Relaxed structures from a DFT study of the reaction O-H* + MoO2Cl2 → O-MoO2Cl* + HCl (first ligand exchange) on TiN(111), with a full layer of O in the places of the next N, and H on one O in three

They can include metastable forms and reference structures, such as a clean host or a free molecule. Learned potentials proposed many of the starting structures, and made any amorphous part.

A slab (ClH3MoN36O26Ti48), relaxed in r2SCAN+rVV10 with the first 48 atoms held:
115
Lattice="10.3475 0 0 -5.1737 8.9612 0 0 0 27.5" pbc="T T F"
O 1.725 0 6
O 6.898 0 6
O -0.862 1.494 6
O 4.311 1.494 6
O 1.725 2.987 6
O 6.898 2.987 6
O -0.862 4.481 6
O 4.311 4.481 6
O -3.449 5.974 6
O 1.725 5.974 6
O -0.862 7.468 6
O 4.312 7.468 6
Ti 3.449 0 6.95
Ti 8.623 0 6.95
Ti 0.862 1.494 6.95
Ti 6.036 1.494 6.95
Ti -1.725 2.987 6.95
Ti 3.449 2.987 6.95
Ti 0.862 4.481 6.95
Ti 6.036 4.481 6.95
Ti -1.725 5.974 6.95
Ti 3.449 5.974 6.95
Ti -4.311 7.468 6.95
Ti 0.862 7.468 6.95
N 0 0 8.169
N 5.174 0 8.169
N 2.587 1.494 8.169
N 7.761 1.494 8.169
N 0 2.987 8.169
N 5.174 2.987 8.169
N -2.587 4.481 8.169
N 2.587 4.481 8.169
N 0 5.974 8.169
N 5.174 5.974 8.169
N -2.587 7.468 8.169
N 2.587 7.468 8.169
Ti 1.725 0 9.389
Ti 6.898 0 9.389
Ti -0.862 1.494 9.389
Ti 4.311 1.494 9.389
Ti 1.725 2.987 9.389
Ti 6.898 2.987 9.389
Ti -0.862 4.481 9.389
Ti 4.311 4.481 9.389
Ti -3.449 5.974 9.389
Ti 1.725 5.974 9.389
Ti -0.862 7.468 9.389
Ti 4.312 7.468 9.389
N 8.62 -0.001 10.613
N 0.863 1.499 10.611
N 6.039 1.49 10.611
N -1.72 2.988 10.612
N 3.457 2.984 10.613
N 0.863 4.48 10.615
N 6.033 4.478 10.613
N -1.732 5.977 10.614
N 3.448 5.976 10.611
N 0.862 7.464 10.61
N 6.032 7.47 10.614
N -1.728 8.955 10.614
Ti -0.005 0.012 11.839
Ti 2.588 1.492 11.84
Ti 7.763 1.504 11.818
Ti 5.189 2.969 11.839
Ti 2.595 4.469 11.82
Ti 7.757 4.473 11.85
Ti -0.016 5.976 11.823
Ti 5.176 5.969 11.834
Ti -2.604 7.465 11.838
Ti 2.581 7.469 11.846
Ti -0.001 8.958 11.834
Ti 0.001 2.989 11.851
N 4.309 1.506 13.054
N 9.482 1.494 13.067
N 1.71 2.984 13.066
N 6.886 2.989 13.062
N -0.855 4.471 13.057
N 4.307 4.484 13.073
N -3.44 5.986 13.071
N 1.73 5.983 13.062
N -0.857 7.466 13.076
N 4.304 7.452 13.055
N -3.439 8.946 13.069
N 1.724 8.952 13.053
Ti 6.018 1.45 14.19
Ti 8.586 3.013 14.207
Ti 0.901 4.542 14.236
Ti 3.48 8.931 14.241
Ti 3.495 0.061 14.252
Ti 0.903 1.423 14.254
Ti 3.373 2.996 14.254
Ti 6.07 4.544 14.253
Ti -1.692 5.9 14.254
Ti 3.452 5.981 14.35
Ti 0.849 7.468 14.342
Ti 5.965 7.474 14.253
O 2.577 7.468 15.24
O 5.185 0 15.266
O 10.338 0.01 15.263
O 2.59 1.492 15.253
O 2.591 4.486 15.252
O 7.756 4.464 15.269
O -0.001 5.978 15.254
O 5.168 5.968 15.258
O 7.761 1.457 15.447
O 0.009 2.992 15.361
O 5.164 2.986 15.355
O -2.586 7.466 15.387
H 5.247 2.903 16.33
H -0.027 3.011 16.333
H -2.583 7.466 16.351
Mo 7.583 1.488 17.364
O 6.099 2.242 17.742
O 2.436 8.89 17.982
Cl -1.041 2.677 18.294

A slab (ClH3MoN36O26Ti48), relaxed in r2SCAN+rVV10 with the first 48 atoms held:
115
Lattice="10.3475 0 0 -5.1737 8.9612 0 0 0 27.5" pbc="T T F"
O 1.725 0 6
O 6.898 0 6
O -0.862 1.494 6
O 4.312 1.494 6
O 1.725 2.987 6
O 6.898 2.987 6
O -0.862 4.481 6
O 4.312 4.481 6
O -3.449 5.974 6
O 1.725 5.974 6
O -0.862 7.468 6
O 4.312 7.468 6
Ti 3.449 0 6.95
Ti 8.623 0 6.95
Ti 0.862 1.494 6.95
Ti 6.036 1.494 6.95
Ti -1.725 2.987 6.95
Ti 3.449 2.987 6.95
Ti 0.862 4.481 6.95
Ti 6.036 4.481 6.95
Ti -1.725 5.974 6.95
Ti 3.449 5.974 6.95
Ti -4.312 7.468 6.95
Ti 0.862 7.468 6.95
N 0 0 8.17
N 5.174 0 8.17
N 2.587 1.494 8.17
N 7.761 1.494 8.17
N 0 2.987 8.17
N 5.174 2.987 8.17
N -2.587 4.481 8.17
N 2.587 4.481 8.17
N 0 5.974 8.17
N 5.174 5.974 8.17
N -2.587 7.468 8.17
N 2.587 7.468 8.17
Ti 1.725 0 9.389
Ti 6.898 0 9.389
Ti -0.862 1.494 9.389
Ti 4.312 1.494 9.389
Ti 1.725 2.987 9.389
Ti 6.898 2.987 9.389
Ti -0.862 4.481 9.389
Ti 4.312 4.481 9.389
Ti -3.449 5.974 9.389
Ti 1.725 5.974 9.389
Ti -0.862 7.468 9.389
Ti 4.312 7.468 9.389
N 0.861 1.501 10.611
N 6.034 1.496 10.616
N -1.721 2.99 10.616
N 3.452 2.983 10.615
N 0.859 4.478 10.616
N 6.035 4.472 10.61
N -1.724 5.977 10.616
N 3.446 5.975 10.608
N -4.307 7.467 10.61
N 0.862 7.468 10.612
N -1.724 8.957 10.616
N 3.445 8.959 10.606
Ti 0.005 0.008 11.813
Ti 5.177 0 11.847
Ti 2.581 1.488 11.843
Ti 7.768 1.488 11.835
Ti 2.593 4.484 11.835
Ti 7.754 4.484 11.843
Ti 0.002 5.973 11.846
Ti 5.18 5.963 11.815
Ti 2.582 7.467 11.837
Ti 0 2.987 11.854
Ti 5.173 2.986 11.853
Ti -2.603 7.467 11.851
N 4.304 7.466 13.025
N -0.855 1.504 13.066
N 4.313 1.504 13.076
N 1.704 2.975 13.077
N 6.877 2.996 13.077
N -0.86 4.468 13.076
N 4.318 4.467 13.067
N -3.437 5.973 13.059
N 1.719 5.983 13.06
N -0.854 7.466 13.086
N 1.719 8.949 13.06
N -3.437 8.959 13.059
Ti 8.615 0.057 14.215
Ti 3.442 5.914 14.215
Ti 5.991 7.466 14.174
Ti 3.498 0.056 14.273
Ti 0.876 1.394 14.268
Ti 6.073 1.43 14.259
Ti 3.36 2.972 14.259
Ti 8.534 2.998 14.259
Ti 0.899 4.539 14.26
Ti 6.05 4.577 14.27
Ti -1.676 5.914 14.272
Ti 0.849 7.464 14.304
O 7.763 1.495 15.245
O 2.589 4.475 15.245
O 5.182 -0.001 15.266
O 2.573 1.478 15.263
O 7.747 4.491 15.262
O 0.008 5.97 15.267
O 5.117 6.058 15.321
O -2.593 7.466 15.349
O 5.116 8.873 15.321
O -0.008 2.974 15.388
O 5.166 2.997 15.388
O 2.755 7.466 15.385
H -2.803 7.466 16.308
H -0.012 2.973 16.353
H 5.165 2.995 16.354
Mo 4.038 7.468 16.981
O 3.404 6.136 17.778
O 3.403 8.798 17.782
Cl -4.155 7.469 17.935

A slab (ClH3MoN36O26Ti48), relaxed in r2SCAN+rVV10 with the first 48 atoms held:
115
Lattice="10.3475 0 0 -5.1737 8.9612 0 0 0 27.5" pbc="T T F"
O 1.725 0 6
O 6.898 0 6
O -0.862 1.494 6
O 4.312 1.494 6
O 1.725 2.987 6
O 6.898 2.987 6
O -0.862 4.481 6
O 4.312 4.481 6
O -3.449 5.974 6
O 1.725 5.974 6
O -0.862 7.468 6
O 4.312 7.468 6
Ti 3.449 0 6.95
Ti 8.623 0 6.95
Ti 0.862 1.494 6.95
Ti 6.036 1.494 6.95
Ti -1.725 2.987 6.95
Ti 3.449 2.987 6.95
Ti 0.862 4.481 6.95
Ti 6.036 4.481 6.95
Ti -1.725 5.974 6.95
Ti 3.449 5.974 6.95
Ti -4.312 7.468 6.95
Ti 0.862 7.468 6.95
N 0 0 8.17
N 5.174 0 8.17
N 2.587 1.494 8.17
N 7.761 1.494 8.17
N 0 2.987 8.17
N 5.174 2.987 8.17
N -2.587 4.481 8.17
N 2.587 4.481 8.17
N 0 5.974 8.17
N 5.174 5.974 8.17
N -2.587 7.468 8.17
N 2.587 7.468 8.17
Ti 1.725 0 9.389
Ti 6.898 0 9.389
Ti -0.862 1.494 9.389
Ti 4.312 1.494 9.389
Ti 1.725 2.987 9.389
Ti 6.898 2.987 9.389
Ti -0.862 4.481 9.389
Ti 4.312 4.481 9.389
Ti -3.449 5.974 9.389
Ti 1.725 5.974 9.389
Ti -0.862 7.468 9.389
Ti 4.312 7.468 9.389
N 0.86 1.494 10.614
N 6.034 1.502 10.612
N -1.721 2.983 10.617
N 3.453 2.991 10.613
N 0.861 4.471 10.611
N 6.034 4.48 10.615
N -1.729 5.972 10.608
N 3.451 5.978 10.616
N -4.312 7.467 10.612
N 0.865 7.468 10.607
N -1.728 8.96 10.607
N 3.451 8.957 10.615
Ti 0.001 0 11.85
Ti 5.181 0.011 11.806
Ti 2.597 1.491 11.833
Ti 7.754 1.484 11.846
Ti 0.002 2.982 11.848
Ti -2.579 4.481 11.841
Ti 2.584 4.487 11.845
Ti 0.007 5.961 11.81
Ti 5.175 5.974 11.848
Ti -2.59 7.465 11.838
Ti 2.567 7.469 11.842
Ti 5.174 2.99 11.851
N 1.744 5.971 13.049
N -0.869 7.464 13.021
N -0.862 1.505 13.076
N 4.315 1.499 13.065
N 1.703 2.998 13.074
N 6.877 2.975 13.075
N -0.857 4.476 13.073
N 4.316 4.468 13.078
N -3.453 5.987 13.067
N 4.321 7.466 13.087
N -3.463 8.948 13.054
N 1.741 8.958 13.054
Ti 0.833 7.449 14.142
Ti 3.402 0.044 14.214
Ti 6.059 1.422 14.241
Ti 8.676 0.05 14.277
Ti 0.897 1.434 14.256
Ti 3.358 3.004 14.258
Ti 8.537 2.965 14.26
Ti 6.068 4.542 14.261
Ti 0.873 4.577 14.265
Ti -1.746 5.932 14.257
Ti 3.5 5.923 14.274
Ti -4.284 7.466 14.334
O 2.593 1.498 15.244
O 7.763 4.468 15.243
O 0.008 0 15.266
O 7.744 1.473 15.263
O 2.573 4.493 15.26
O 5.183 5.973 15.269
O -0.036 6.063 15.307
O -2.434 7.483 15.343
O -0.074 8.842 15.345
O -0.005 2.997 15.39
O 5.165 2.972 15.389
O 2.567 7.468 15.369
H 2.35 7.469 16.322
H 0 2.997 16.355
H 5.163 2.963 16.354
Mo -0.702 7.713 16.971
O 0.882 7.618 17.576
O 3.756 0.023 17.797
Cl -1.698 5.905 17.963
